Rb2NaAgTiTe4 (C222)

This crystal was modelled from Rb2Ag2TiSe4 (C222; itself a constructed crystal) by replacing 50% of the Ag by Na in an ordered pattern, then replacing Se by Te.

r2SCAN: meta-GGA DFT (our DFT code), gave the structure
HSE06: hybrid DFT (VASP), at the r2SCAN geometry
PBEsol: plane-wave DFT (our DFT code), relaxed for itself

Computing times, on virtual CPUs of a shared AMD EPYC server
Method | k-points | One run
r2SCAN (our DFT code) | 4×4×4 | 2 min on 1 CPU
PBEsol (our DFT code) | 4×4×4 | 50 s on 1 CPU
LAK (VASP) | 4×4×4 | not given
HLE17 (VASP) | 4×4×4 | not given
DD-r2SCANH (VASP) | 2×2×2 | not given
HSE06 (VASP) | 2×2×2 | not given
One run is the wall time to compute the 9-atom cell from scratch, at fixed geometry with those k-points, plus any analysis of its bands, orbitals and charges, which differs between methods. One run of DD-r2SCANH (VASP) leaves out the run for its permittivity.

Spin-orbit coupling is left out of the properties listed below, though the crystal holds Te.

data_Rb2NaAgTiTe4
_symmetry_space_group_name_H-M 'C222'
_symmetry_Int_Tables_number 21
_cell_length_a 7.237
_cell_length_b 14.722
_cell_length_c 6.399
_cell_angle_alpha 90
_cell_angle_beta 90
_cell_angle_gamma 90
loop_
_atom_site_label
_atom_site_fract_x
_atom_site_fract_y
_atom_site_fract_z
Ti1 0 0.5 0
Te1 0.2071 0.6093 0.2279
Rb1 0.25 0.25 0.2693
Na1 0 0 0
Ag1 0 0.5 0.5

At 0 K, r2SCAN finds a vibration that is very soft or unstable.

Band gap (eV): r2SCAN gives 1.17, HSE06 gives 1.72, PBEsol gives 0.84
Formation energy (eV/atom): r2SCAN gives −0.983, PBEsol gives −0.776
Volume per atom (Å³): r2SCAN gives 37.87, PBEsol gives 36.05
Bulk modulus (GPa): PBEsol gives 16
Harmonic-mean electron mass (m_e): r2SCAN gives 1.276, PBEsol gives 1.059

In r2SCAN the gap is direct; the valence edge is mainly Te p; the conduction edge is mainly Ti d. HLE17 in the program VASP disagrees on the harmonic-mean electron mass, giving 1.922 m_e. The hybrid DD-r2SCANH in the program VASP disagrees on the band gap, giving 2.23 eV.